Relaxed point defects in CsAlSi3As4 (P2)

Each is one defect in a periodic cell, named by the atoms that it adds and removes. Nearby atoms may have rearranged, and its site needn't be the most stable one. Unless it was free, the lattice is the bulk crystal's, which may come from another functional.

Cs in place of one Al atom (Al5As24Cs7Si18, charge -1, atomic moments summing to 0.5 μB), relaxed in r2SCAN:
54
Lattice="-7.5117 6.4887 0.0058 0.1004 0 -10.5755 -7.5117 -12.9775 0.0058" pbc="T T T"
Cs -13.012 -3.329 -10.336
Si -9.247 -9.884 -9.262
Si -11.114 -6.439 -9.292
Si -7.369 -6.444 -9.323
Si -3.719 -6.404 -9.304
Si -9.414 -3.337 -9.32
Al -5.505 -3.271 -9.281
Si -7.428 0.05 -9.331
Si -3.646 0.026 -9.295
Si -9.296 3.195 -9.279
Al -5.558 3.195 -9.279
Si -7.408 -12.895 -9.245
As -9.251 -7.64 -8.383
As -9.325 -1.097 -8.41
As -13.007 -7.519 -8.325
As -7.493 -4.312 -8.318
As -1.768 -1.119 -8.311
As -5.551 -1.004 -8.306
As -3.584 -4.337 -8.181
As -7.482 2.137 -8.205
As -3.635 2.111 -8.227
As -5.54 -7.304 -8.133
As -7.599 -10.93 -7.976
As -10.928 -4.526 -7.952
Cs -11.05 -2.041 -5.429
Cs -7.669 -6.163 -5.256
Cs -10.804 -8.973 -5.222
Cs -14.695 -6.564 -5.213
Cs -3.674 -2.209 -5.218
Cs -7.499 0.118 -5.227
Si -5.771 -9.774 -3.167
As -11.221 -4.511 -2.595
As -7.685 -10.985 -2.435
As -5.635 -7.416 -2.362
As -3.822 -4.328 -2.251
As -7.495 -4.293 -2.174
As -3.843 2.118 -2.2
As -7.49 2.158 -2.233
As -13.143 -7.615 -2.075
As -9.382 -7.518 -2.085
As -5.64 -1.096 -2.119
As -9.427 -0.991 -2.12
As -1.877 -1.029 -2.094
Si -7.472 -6.437 -1.157
Al -9.52 -3.296 -1.222
Si -7.501 -12.939 -1.092
Al -9.394 -9.796 -1.136
Si -11.275 -6.415 -1.15
Si -3.807 -6.416 -1.149
Si -5.626 -3.276 -1.135
Al -1.906 -3.289 -1.134
Si -3.765 0.029 -1.112
Si -7.518 0.056 -1.141
Si -5.663 3.171 -1.12

Cs in place of one Si atom (Al6As24Cs7Si17, charge +1), relaxed in r2SCAN:
54
Lattice="-7.5117 6.4887 0.0058 0.1004 0 -10.5755 -7.5117 -12.9775 0.0058" pbc="T T T"
Cs -11.326 -6.519 -9.865
Si -3.722 0.042 -9.454
Si -1.833 -3.304 -9.394
Si -7.378 0.086 -9.391
Al -5.477 3.151 -9.42
Si -7.502 6.342 -9.352
Si -9.221 -9.776 -9.291
Si -7.435 -6.522 -9.261
Al -5.504 -3.287 -9.329
Si -11.096 0.04 -9.342
Al -12.902 -3.312 -9.171
Si -9.347 -3.322 -9.192
As -7.4 -10.957 -8.35
As -5.46 -7.485 -8.364
As -1.945 -1.122 -8.443
As -9.208 -1.033 -8.352
As -5.548 -0.988 -8.384
As -7.433 -4.348 -8.281
As -3.58 2.093 -8.311
As -7.493 2.241 -8.255
As -3.586 -4.38 -8.231
As -8.899 -7.843 -7.994
As -6.19 4.982 -7.993
As -11.024 -3.983 -7.756
Cs -11.254 -8.821 -5.442
Cs -7.812 -12.587 -5.277
Cs -3.689 -2.318 -5.298
Cs -7.351 0.176 -5.293
Cs -7.367 -6.182 -5.231
Cs -11.204 -1.619 -5.178
As -13.28 -7.669 -2.448
Si -11.267 -6.436 -2.353
As -11.281 -4.167 -2.418
As -3.769 2.103 -2.368
As -9.269 -7.593 -2.336
As -3.816 -4.419 -2.338
As -7.443 2.144 -2.303
As -7.432 -10.85 -2.155
As -7.451 -4.355 -2.17
As -5.634 -1.144 -2.218
As -1.897 -1.04 -2.223
As -5.638 -7.632 -2.067
As -9.348 -1.03 -2.107
Si -5.574 3.191 -1.302
Al -9.422 -9.8 -1.168
Si -5.571 -3.312 -1.183
Si -3.785 0.022 -1.249
Si -0.004 -0.024 -1.193
Si -7.447 0.057 -1.185
Al -9.407 3.171 -1.249
Si -7.509 -6.456 -1.098
Si -3.735 -6.457 -1.147
Si -13.099 -3.343 -1.087
Al -9.354 -3.285 -1.086

Cs in place of one Si atom (Al6As24Cs7Si17, charge +3), relaxed in r2SCAN:
54
Lattice="-7.5117 6.4887 0.0058 0.1004 0 -10.5755 -7.5117 -12.9775 0.0058" pbc="T T T"
Cs -9.273 -3.874 -9.57
Al -5.417 -2.926 -9.477
Si -9.379 -9.73 -9.382
Si -11.086 -6.665 -9.439
Si -2.087 -3.201 -9.397
Si -0.062 0.062 -9.43
Si -3.69 0.225 -9.383
Al -5.61 3.224 -9.356
Si -7.064 -6.593 -9.322
Al -13.159 -3.609 -9.317
Si -11.044 -0.131 -9.314
Si -7.469 0.213 -9.323
As -5.329 -7.856 -8.371
As -9.133 -7.561 -8.366
As -1.926 -1.038 -8.384
As -7.682 -10.867 -8.268
As -13.142 -7.324 -8.287
As -5.539 -0.785 -8.327
As -7.667 2.381 -8.285
As -9.155 -0.93 -8.229
As -3.682 2.269 -8.209
As -6.391 -4.571 -8.036
As -3.811 -4.627 -8.037
As -11.864 -5.161 -7.846
Cs -11.098 -2.242 -5.391
Cs -11.218 -8.595 -5.259
Cs -3.814 -2.256 -5.269
Cs -7.381 0.451 -5.28
Cs -7.622 -12.826 -5.247
Cs -7.302 -6.578 -5.215
As -11.403 -4.425 -2.395
As -3.823 -4.419 -2.352
As -7.486 -10.81 -2.282
As -7.314 -4.398 -2.266
As -3.847 2.205 -2.345
As -13.168 -7.554 -2.192
As -9.314 -7.471 -2.172
As -5.633 -0.991 -2.209
As -1.942 -0.973 -2.203
As -9.359 -0.837 -2.239
As -7.488 2.236 -2.207
As -5.566 -7.673 -2.119
Al -9.36 -3.211 -2.077
Si -5.532 -3.194 -1.287
Al -1.979 -3.246 -1.251
Si -7.548 -12.916 -1.223
Al -9.427 -9.744 -1.233
Si -11.246 -6.483 -1.246
Si -13.142 -3.38 -1.169
Si -3.773 0.152 -1.202
Si -5.626 3.27 -1.205
Si -7.406 -6.491 -1.138
Si -3.763 -6.455 -1.135
Si -7.468 0.133 -1.138

Cs in place of one Si atom (Al6As24Cs7Si17, charge -1), relaxed in r2SCAN:
54
Lattice="-7.5117 6.4887 0.0058 0.1004 0 -10.5755 -7.5117 -12.9775 0.0058" pbc="T T T"
Cs -7.399 -12.688 -9.815
Si -7.349 -6.389 -9.379
Si -9.291 -3.273 -9.37
Si -11.129 0.039 -9.437
Si -7.468 0.077 -9.394
Si -11.192 -6.464 -9.282
Al -5.532 -3.268 -9.348
Si -1.827 -3.215 -9.296
Si -3.616 -0.093 -9.286
Al -5.651 -9.683 -9.164
Al -5.457 3.31 -9.223
Si -9.167 -9.732 -9.136
As -9.251 -7.464 -8.431
As -5.466 -7.402 -8.389
As -9.312 -1.086 -8.402
As -5.616 -0.99 -8.412
As -3.595 -4.413 -8.339
As -11.137 -4.317 -8.323
As -7.47 -4.302 -8.265
As -3.569 2.049 -8.345
As -7.466 2.189 -8.34
As -2.095 -1.295 -8.02
As -12.628 -7.662 -7.943
As -7.459 -10.251 -7.63
Cs -7.382 6.396 -5.648
Cs -10.553 -9.206 -5.3
Cs -7.473 -6.499 -5.332
Cs -4.198 -2.527 -5.332
Cs -11.359 -2.433 -5.31
Cs -7.518 0.281 -5.325
As -7.498 -10.686 -2.476
As -12.985 -7.688 -2.379
As -2.013 -1.098 -2.423
As -3.801 -4.379 -2.295
As -7.457 -4.344 -2.334
As -9.38 -1.02 -2.265
As -5.643 -7.635 -2.154
As -11.361 -4.358 -2.195
As -5.632 -1.091 -2.172
As -7.447 2.167 -2.235
Si -7.489 6.486 -2.205
As -9.391 -7.509 -2.102
As -3.798 2.138 -2.138
Si -3.742 -6.479 -1.228
Si -7.478 -6.414 -1.179
Al -9.373 -3.269 -1.224
Si -5.632 -3.304 -1.218
Al -1.884 -3.275 -1.18
Si -7.526 0.042 -1.193
Al -9.363 -9.77 -1.054
Si -5.699 -9.816 -1.12
Si -11.296 -6.449 -1.117
Si -3.744 0.004 -1.132
Si -5.649 3.23 -1.115

Cs in place of one Si atom (Al6As24Cs7Si17, charge -3), loosely relaxed in r2SCAN:
54
Lattice="-7.5117 6.4887 0.0058 0.1004 0 -10.5755 -7.5117 -12.9775 0.0058" pbc="T T T"
Si -7.428 -0.073 -9.502
Si -11.047 0 -9.505
Cs -11.111 -7.066 -9.384
Si -9.469 -3.427 -9.351
Al -5.496 -3.317 -9.399
Si -3.691 0.014 -9.402
Si -9.303 3.143 -9.377
Si -7.396 -6.554 -9.288
Al -12.787 -3.402 -9.339
Si -9.07 -9.818 -9.153
Al -5.572 3.142 -9.169
Si -7.37 6.246 -9.223
As -5.419 -7.544 -8.587
As -9.24 -1.202 -8.534
As -7.25 -11.034 -8.379
As -7.465 -4.346 -8.422
As -1.879 -1.158 -8.41
As -5.557 -1.044 -8.427
As -7.51 1.967 -8.36
As -3.594 -4.451 -8.321
As -3.52 2.066 -8.244
As -11.069 -4.118 -7.836
As -8.474 -8.019 -7.739
As -6.18 4.973 -7.681
Cs -3.557 -2.28 -5.371
Cs -11.622 -1.309 -5.416
Cs -11.227 -8.88 -5.265
Cs -8.891 -5.388 -5.338
Cs -7.443 0.138 -5.326
Cs -7.516 -12.446 -5.182
As -11.346 -4.049 -2.952
As -3.783 -4.355 -2.414
As -13.15 -7.59 -2.29
As -9.342 -7.521 -2.333
As -9.348 -1.05 -2.282
As -5.571 -1.108 -2.267
As -7.374 2.188 -2.251
As -5.668 -7.578 -2.162
As -7.464 -4.368 -2.199
As -1.839 -0.986 -2.171
As -3.732 2.19 -2.159
As -7.419 -10.844 -2.04
Si -11.233 -6.048 -1.68
Al -9.555 -3.369 -1.294
Si -12.913 -3.332 -1.275
Si -5.576 -3.295 -1.256
Si -11.226 0.046 -1.297
Si -7.461 0.019 -1.276
Si -3.746 0.047 -1.188
Al -9.387 3.203 -1.25
Si -14.928 -6.536 -1.069
Si -7.553 -6.495 -1.137
Si -5.564 3.283 -1.105
Al -9.334 -9.655 -1.044

Cs in place of one Si atom (Al6As24Cs7Si17, charge +2, atomic moments summing to 0.5 μB), relaxed in r2SCAN:
54
Lattice="-7.5117 6.4887 0.0058 0.1004 0 -10.5755 -7.5117 -12.9775 0.0058" pbc="T T T"
Cs -9.458 -3.575 -9.8
Si -11.092 -6.61 -9.484
Si -9.389 -9.808 -9.406
Si -3.688 0.095 -9.36
Si -0.016 0.089 -9.414
Al -5.482 3.203 -9.386
Si -7.278 -6.548 -9.308
Al -13.108 -3.478 -9.279
Al -5.544 -3.197 -9.301
Si -1.818 -3.23 -9.342
Si -11.053 0.076 -9.261
Si -7.42 0.201 -9.283
As -5.392 -7.654 -8.371
As -9.253 -7.649 -8.414
As -1.838 -1.055 -8.366
As -7.622 -10.823 -8.288
As -13.097 -7.308 -8.306
As -5.56 -0.928 -8.342
As -3.634 -4.302 -8.228
As -3.64 2.163 -8.21
As -7.434 2.379 -8.241
As -9.184 -0.796 -8.15
As -6.997 -4.629 -7.95
As -11.785 -5.092 -7.867
Cs -11.1 -2.174 -5.461
Cs -7.599 -12.781 -5.255
Cs -11.306 -8.682 -5.283
Cs -3.792 -2.341 -5.251
Cs -7.261 0.379 -5.263
Cs -7.398 -6.793 -5.213
As -11.431 -4.406 -2.478
As -7.294 -4.43 -2.369
As -3.831 2.123 -2.364
As -7.444 -10.799 -2.256
As -13.169 -7.567 -2.211
As -9.348 -7.506 -2.182
As -3.818 -4.359 -2.233
Al -9.339 -3.227 -2.235
As -1.906 -0.988 -2.199
As -9.363 -0.833 -2.22
As -7.457 2.205 -2.228
As -5.571 -7.625 -2.087
As -5.643 -1.071 -2.14
Si -11.26 -6.457 -1.294
Si -7.527 -12.913 -1.21
Al -9.434 -9.79 -1.249
Si -13.1 -3.336 -1.157
Si -5.618 -3.252 -1.159
Al -1.893 -3.24 -1.186
Si -3.767 0.079 -1.181
Si -5.587 3.244 -1.236
Si -7.467 -6.475 -1.145
Si -3.753 -6.423 -1.088
Si -7.456 0.121 -1.11

Cs in place of one Si atom (Al6As24Cs7Si17, charge +4, atomic moments summing to 0.5 μB), loosely relaxed in r2SCAN:
54
Lattice="-7.5117 6.4887 0.0058 0.1004 0 -10.5755 -7.5117 -12.9775 0.0058" pbc="T T T"
Al -5.405 -2.947 -9.512
Si -9.372 -9.735 -9.363
Si -11.052 -6.647 -9.438
Cs -9.308 -3.673 -9.413
Si -2.108 -3.214 -9.432
Si -11.132 -0.088 -9.407
Si -0.056 0.064 -9.438
Si -7.391 0.204 -9.43
Si -3.665 0.2 -9.383
Si -7.079 -6.601 -9.319
Al -13.174 -3.631 -9.312
Al -5.591 3.192 -9.304
As -5.32 -7.866 -8.377
As -1.901 -1.069 -8.38
As -9.129 -7.564 -8.341
As -13.119 -7.325 -8.327
As -5.53 -0.811 -8.344
As -7.722 2.312 -8.305
As -7.684 -10.884 -8.241
As -9.192 -0.634 -8.18
As -3.662 2.233 -8.181
As -3.818 -4.637 -8.054
As -6.39 -4.585 -8.047
As -11.87 -5.178 -7.827
Cs -11.185 -2.269 -5.332
Cs -3.762 -2.244 -5.291
Cs -7.566 -12.857 -5.243
Cs -11.188 -8.613 -5.241
Cs -7.328 -6.554 -5.199
Cs -7.227 0.494 -5.237
As -11.419 -4.434 -2.375
As -3.832 -4.419 -2.409
As -7.502 -10.816 -2.289
As -9.363 -0.869 -2.275
As -3.867 2.21 -2.303
As -13.156 -7.562 -2.159
As -9.317 -7.483 -2.165
As -7.335 -4.405 -2.228
As -5.609 -1.005 -2.244
As -1.942 -0.967 -2.212
As -7.49 2.248 -2.207
As -5.595 -7.691 -2.121
Al -9.38 -3.242 -2.045
Si -5.528 -3.204 -1.318
Al -1.999 -3.248 -1.289
Si -7.548 -12.917 -1.226
Al -9.428 -9.75 -1.216
Si -11.234 -6.483 -1.23
Si -3.773 -6.456 -1.218
Si -13.164 -3.394 -1.162
Si -7.462 0.113 -1.224
Si -3.772 0.141 -1.2
Si -5.647 3.27 -1.166
Si -7.421 -6.502 -1.124

Cs in place of one Si atom (Al6As24Cs7Si17, charge -2, atomic moments summing to 0.5 μB), relaxed in r2SCAN:
54
Lattice="-7.5117 6.4887 0.0058 0.1004 0 -10.5755 -7.5117 -12.9775 0.0058" pbc="T T T"
Cs -11.151 -6.449 -10.272
Si -3.657 0.002 -9.383
Si -9.198 -9.739 -9.281
Si -7.437 -6.54 -9.27
Al -5.465 -3.302 -9.304
Si -11.087 0.007 -9.325
Si -7.383 0.012 -9.349
Si -9.273 3.162 -9.314
Al -5.498 3.251 -9.284
Si -7.388 6.368 -9.258
Si -9.362 -3.357 -9.209
Al -12.907 -3.332 -9.202
As -5.478 -7.502 -8.388
As -1.837 -1.136 -8.36
As -7.409 -10.916 -8.32
As -7.406 -4.363 -8.306
As -9.222 -1.122 -8.348
As -5.512 -1.025 -8.336
As -7.422 2.116 -8.271
As -3.55 2.085 -8.325
As -3.553 -4.408 -8.207
As -8.967 -7.774 -8.002
As -13.312 -7.7 -7.984
As -11.071 -4.079 -7.792
Cs -11.128 -9.112 -5.427
Cs -8.788 -5.422 -5.322
Cs -3.619 -2.296 -5.259
Cs -7.386 -12.609 -5.228
Cs -11.564 -1.478 -5.2
Cs -7.439 0.14 -5.249
Si -11.329 -6.488 -3.135
As -11.281 -4.133 -2.555
As -13.337 -7.727 -2.384
As -9.211 -7.615 -2.425
As -3.776 -4.423 -2.285
As -5.615 -1.159 -2.172
As -1.863 -1.035 -2.158
As -7.416 2.101 -2.211
As -3.767 2.102 -2.244
As -7.411 -10.892 -2.1
As -7.429 -4.387 -2.148
As -9.348 -1.074 -2.118
As -5.635 -7.635 -2.032
Al -9.361 -9.733 -1.164
Si -5.564 -3.337 -1.158
Si -3.759 -0.002 -1.177
Al -9.374 3.175 -1.183
Si -5.582 3.203 -1.179
Si -7.548 -6.516 -1.108
Si -13.016 -3.37 -1.119
Al -9.416 -3.348 -1.128
Si -11.23 -0.002 -1.128
Si -7.466 -0.006 -1.144
Si -7.464 6.433 -1.094

Cs in place of one As atom (Al6As23Cs7Si18, charge +2), loosely relaxed in r2SCAN:
54
Lattice="-7.5117 6.4887 0.0058 0.1004 0 -10.5755 -7.5117 -12.9775 0.0058" pbc="T T T"
Si -11.116 -6.198 -9.584
Si -9.404 -3.511 -9.569
Al -13.033 -3.332 -9.585
Si -7.4 -12.939 -9.379
Si -9.31 -9.767 -9.353
Si -7.402 -6.539 -9.42
Si -11.123 -0.02 -9.392
Al -5.569 -3.337 -9.326
Si -7.401 -0.03 -9.339
Si -3.617 -0.002 -9.34
Si -9.285 3.152 -9.318
Al -5.475 3.217 -9.282
As -9.373 -7.499 -8.458
As -5.47 -7.626 -8.424
As -12.919 -7.341 -8.405
As -9.335 -1.308 -8.435
As -1.738 -1.132 -8.357
As -7.37 -10.801 -8.309
As -7.598 -4.431 -8.326
As -3.615 -4.431 -8.26
As -5.506 -1.073 -8.348
As -7.462 2.103 -8.228
As -3.549 2.085 -8.211
Cs -11.144 -4.438 -6.199
Cs -7.487 -6.723 -5.316
Cs -3.628 -2.232 -5.266
Cs -11.037 -0.139 -5.265
Cs -0.114 0.103 -5.279
Cs -11.344 -8.974 -5.228
Cs -7.017 0.151 -5.22
As -11.303 -4.424 -2.603
As -7.4 -4.44 -2.352
As -7.476 -10.878 -2.298
As -3.786 -4.392 -2.268
As -3.815 2.056 -2.255
As -13.157 -7.656 -2.189
As -9.364 -7.571 -2.249
As -5.573 -7.634 -2.225
As -1.87 -1.058 -2.157
As -9.334 -1.046 -2.191
As -7.434 2.106 -2.217
As -5.603 -1.176 -2.11
Si -11.256 -6.446 -1.369
Si -13.045 -3.388 -1.419
Al -9.407 -3.386 -1.442
Al -9.397 -9.808 -1.216
Si -14.998 -6.48 -1.184
Si -7.472 -6.526 -1.239
Si -5.634 -3.383 -1.186
Si -11.228 -0.006 -1.199
Al -9.373 3.167 -1.172
Si -7.467 -0.006 -1.147
Si -3.742 -0.017 -1.143
Si -5.6 3.159 -1.148

Cs in place of one As atom (Al6As23Cs7Si18, charge +4), loosely relaxed in r2SCAN:
54
Lattice="-7.5117 6.4887 0.0058 0.1004 0 -10.5755 -7.5117 -12.9775 0.0058" pbc="T T T"
Si -4.235 -6.055 -9.599
Si -6.84 0.45 -9.58
Si -9.331 -3.936 -9.544
Al -5.509 -3.278 -9.47
Si -9.286 3.206 -9.503
Si -9.276 -9.802 -9.39
Si -11.207 -6.495 -9.429
Si -7.468 -6.457 -9.427
Si -14.906 -6.449 -9.435
Al -13.039 -3.291 -9.435
Si -3.58 0.037 -9.436
Al -5.505 3.172 -9.403
As -1.743 -1.13 -8.471
As -9.32 -7.596 -8.435
As -13.073 -7.538 -8.375
As -5.576 -7.486 -8.361
As -5.477 -1.02 -8.389
As -7.442 -10.841 -8.312
As -3.512 -4.373 -8.261
As -7.428 -4.297 -8.3
As -3.575 2.105 -8.294
As -11.146 -4.399 -8.206
As -7.566 2.14 -8.229
Cs -9.309 -1.113 -6.795
Cs -11.056 -8.445 -5.304
Cs -7.57 -6.156 -5.299
Cs -13.033 -3.22 -5.31
Cs -3.644 -2.417 -5.325
Cs -0.137 -0.126 -5.33
Cs -5.643 1.096 -5.313
As -3.773 -4.398 -2.478
As -7.505 2.144 -2.46
As -11.356 -4.378 -2.424
As -7.417 -4.301 -2.36
As -7.485 -10.839 -2.342
As -5.675 -7.619 -2.268
As -5.616 -1.127 -2.265
As -1.887 -1.005 -2.262
As -3.797 2.143 -2.333
As -13.156 -7.613 -2.206
As -9.381 -7.484 -2.215
Al -1.89 -3.286 -1.362
Si -7.508 -12.936 -1.251
Si -11.282 -6.446 -1.251
Si -7.507 -6.407 -1.254
Si -3.92 -6.375 -1.27
Al -9.42 -3.435 -1.324
Si -13.147 -3.319 -1.28
Si -5.557 -3.321 -1.32
Si -3.752 0.045 -1.257
Si -7.375 0.142 -1.259
Si -5.661 3.148 -1.285
Al -9.389 -9.754 -1.25
As -9.404 -1.027 -0.673

Cs in place of one As atom (Al6As23Cs7Si18, charge -2), loosely relaxed in r2SCAN:
54
Lattice="-7.5117 6.4887 0.0058 0.1004 0 -10.5755 -7.5117 -12.9775 0.0058" pbc="T T T"
Si -7.789 -0.263 -9.545
Si -10.821 -0.245 -9.523
Al -5.507 -3.344 -9.365
Si -3.714 0.008 -9.418
Si 0.081 -0.01 -9.387
Si -9.316 3.107 -9.443
Al -5.599 3.109 -9.38
Si -9.27 -9.791 -9.349
Si -11.146 -6.421 -9.289
Si -7.329 -6.396 -9.319
Al -13 -3.307 -9.275
Si -9.273 -2.531 -9.121
As -1.833 -1.173 -8.485
As -5.638 -1.023 -8.508
As -13.073 -7.585 -8.387
As -9.229 -7.596 -8.385
As -5.405 -7.495 -8.409
As -3.582 -4.543 -8.439
As -7.528 -4.236 -8.368
As -7.531 1.945 -8.428
As -7.472 -10.889 -8.273
As -11.004 -4.309 -8.288
As -3.604 2.109 -8.311
Cs -9.446 -0.47 -6.209
Cs -3.987 -2.589 -5.55
Cs -5.687 1.105 -5.368
Cs -10.985 -8.372 -5.314
Cs -7.313 -6.012 -5.299
Cs -12.721 -3.281 -5.28
Cs -0.198 -0.211 -5.332
As -9.403 -1.02 -2.463
As -3.846 -4.378 -2.436
As -7.472 2.168 -2.412
As -7.444 -10.844 -2.296
As -5.626 -1.117 -2.295
As -3.792 2.167 -2.326
As -13.114 -7.567 -2.171
As -5.668 -7.603 -2.224
As -9.368 -7.456 -2.156
As -7.53 -4.274 -2.156
As -1.911 -1.01 -2.232
As -11.227 -4.297 -2.129
Al -1.92 -3.317 -1.321
Si -11.241 0.01 -1.307
Si -7.553 0.027 -1.332
Si -5.659 3.187 -1.258
Si -7.514 -12.953 -1.212
Al -9.369 -9.743 -1.224
Si -13.144 -3.283 -1.16
Si -5.585 -3.287 -1.241
Si -3.799 0.047 -1.25
Si -11.249 -6.428 -1.106
Si -7.473 -6.413 -1.131
Al -9.37 -3.045 -0.987

Cs in place of one As atom (Al6As23Cs7Si18, charge -4), loosely relaxed in r2SCAN:
54
Lattice="-7.5117 6.4887 0.0058 0.1004 0 -10.5755 -7.5117 -12.9775 0.0058" pbc="T T T"
Si -6.817 -6.728 -9.799
Si -4.43 -6.837 -9.679
Al -5.407 -9.171 -9.551
Si -7.502 -12.678 -9.353
Al -5.447 -3.546 -9.351
Si -11.237 -6.397 -9.312
Si -9.093 -3.446 -9.35
Si -3.485 -0.093 -9.319
Si -9.305 -9.641 -9.239
Si -7.297 -0.164 -9.243
Si -9.42 2.911 -9.214
Al -5.523 3.231 -9.233
As -7.348 -4.776 -8.459
As -11.176 -4.185 -8.465
As -1.641 -1.277 -8.463
As -7.228 -10.456 -8.386
As -13.166 -7.373 -8.385
As -3.692 -4.935 -8.353
As -5.349 -1.229 -8.417
As -9.583 -7.563 -8.179
As -8.977 -1.396 -8.217
As -7.428 2.005 -8.23
As -3.53 2.026 -8.241
Cs -6.763 -7.665 -6.336
Cs -3.459 -2.585 -5.561
Cs -7.684 -12.58 -5.435
Cs -9.436 -4.87 -5.448
Cs -10.76 -0.486 -5.352
Cs -11.545 -8.917 -5.294
Cs -6.77 0.056 -5.271
As -5.585 -7.637 -2.635
As -7.367 -4.298 -2.491
As -3.703 -4.404 -2.36
As -7.482 -10.816 -2.294
As -9.414 -7.487 -2.32
As -11.284 -4.341 -2.306
As -13.124 -7.594 -2.16
As -9.261 -1.06 -2.175
As -7.395 2.089 -2.171
As -3.751 2.101 -2.205
As -5.514 -1.157 -2.108
As -1.786 -1.095 -2.121
Si -7.375 -6.458 -1.488
Si -5.619 -9.67 -1.366
Si -3.809 -6.563 -1.338
Si -11.249 -6.437 -1.175
Si -5.546 -3.403 -1.244
Al -9.281 -3.341 -1.227
Si -7.46 -12.872 -1.117
Al -9.353 -9.688 -1.139
Si -7.407 -0.032 -1.083
Si -3.639 -0.012 -1.116
Al -9.362 3.11 -1.078
Si -5.572 3.197 -1.124

Cs in place of one As atom (Al6As23Cs7Si18, charge +1, atomic moments summing to 0.4 μB), loosely relaxed in r2SCAN:
54
Lattice="-7.5117 6.4887 0.0058 0.1004 0 -10.5755 -7.5117 -12.9775 0.0058" pbc="T T T"
Si -11.167 -6.412 -9.574
Al -12.553 -3.376 -9.503
Si -9.728 -3.338 -9.489
Si -9.171 -9.828 -9.359
Si -14.862 -6.46 -9.38
Si -7.44 -6.502 -9.424
Si -3.643 -6.433 -9.374
Si -3.623 -0.019 -9.351
Al -5.696 -3.317 -9.303
Si -7.412 0.023 -9.349
Si -9.294 3.172 -9.318
Al -5.451 3.171 -9.304
As -9.344 -7.586 -8.474
As -7.166 -10.807 -8.368
As -5.492 -7.584 -8.436
As -12.953 -7.473 -8.392
As -7.78 -4.386 -8.353
As -9.324 -1.168 -8.433
As -1.726 -1.115 -8.386
As -3.673 -4.351 -8.266
As -5.535 -1.046 -8.35
As -3.481 2.063 -8.251
As -7.453 2.131 -8.236
Cs -11.082 -4.547 -6.221
Cs -7.621 -12.809 -5.297
Cs -11.343 -9.007 -5.256
Cs -7.489 -6.672 -5.33
Cs -3.623 -2.183 -5.263
Cs -11.093 -0.106 -5.271
Cs -7.108 0.088 -5.242
As -11.287 -4.451 -2.546
As -7.42 -10.879 -2.28
As -9.35 -7.603 -2.276
As -7.45 -4.41 -2.33
As -3.812 -4.371 -2.255
As -3.792 2.038 -2.263
As -13.167 -7.687 -2.235
As -5.58 -7.637 -2.207
As -1.855 -1.06 -2.177
As -9.356 -1.035 -2.199
As -7.443 2.107 -2.24
As -5.618 -1.176 -2.113
Si -11.259 -6.519 -1.372
Si -13.009 -3.386 -1.335
Al -9.437 -3.355 -1.338
Al -9.36 -9.835 -1.22
Si -14.978 -6.491 -1.194
Si -7.49 -6.515 -1.242
Si -5.668 -3.374 -1.167
Si -11.241 0.012 -1.186
Si -7.483 0.005 -1.158
Si -3.736 -0.036 -1.156
Si -5.592 3.14 -1.177
Al -9.377 3.172 -1.177

Cs in place of one As atom (Al6As23Cs7Si18, charge +3, atomic moments summing to 0.4 μB), loosely relaxed in r2SCAN:
54
Lattice="-7.5117 6.4887 0.0058 0.1004 0 -10.5755 -7.5117 -12.9775 0.0058" pbc="T T T"
Si -4.476 -5.921 -9.63
Si -9.325 -3.968 -9.582
Si -6.715 0.529 -9.626
Al -5.502 -3.289 -9.459
Si -9.307 3.196 -9.487
Si -7.404 -12.946 -9.438
Si -9.273 -9.797 -9.382
Si -11.216 -6.496 -9.423
Si -7.473 -6.445 -9.398
Al -13.044 -3.277 -9.428
Si -3.582 0.02 -9.427
Al -5.515 3.141 -9.398
As -1.743 -1.135 -8.463
As -13.076 -7.55 -8.395
As -9.34 -7.595 -8.426
As -5.475 -1.016 -8.402
As -7.438 -10.849 -8.311
As -5.613 -7.498 -8.343
As -7.444 -4.273 -8.296
As -3.567 2.096 -8.296
As -11.147 -4.395 -8.227
As -3.536 -4.347 -8.244
As -7.579 2.14 -8.24
Cs -9.353 -1.051 -7.037
Cs -11.055 -8.466 -5.288
Cs -7.576 -6.141 -5.302
Cs -13.003 -3.198 -5.304
Cs -3.625 -2.449 -5.32
Cs -0.127 -0.131 -5.334
Cs -5.664 1.066 -5.322
As -3.763 -4.436 -2.451
As -7.503 2.142 -2.464
As -11.354 -4.385 -2.424
As -7.4 -4.316 -2.355
As -7.481 -10.841 -2.338
As -5.583 -1.136 -2.267
As -3.79 2.143 -2.331
As -13.145 -7.62 -2.209
As -5.665 -7.611 -2.246
As -9.376 -7.478 -2.198
As -1.87 -1.016 -2.245
Al -9.403 -3.412 -1.353
Si -13.142 -3.317 -1.278
Si -5.54 -3.331 -1.309
Si -3.737 0.041 -1.254
Si -7.352 0.125 -1.268
Si -5.666 3.136 -1.287
Al -9.401 3.181 -1.341
Si -7.493 -12.941 -1.248
Al -9.386 -9.752 -1.241
Si -11.284 -6.446 -1.246
Si -7.496 -6.406 -1.226
Si -3.906 -6.399 -1.194
As -9.363 -1.043 -0.606
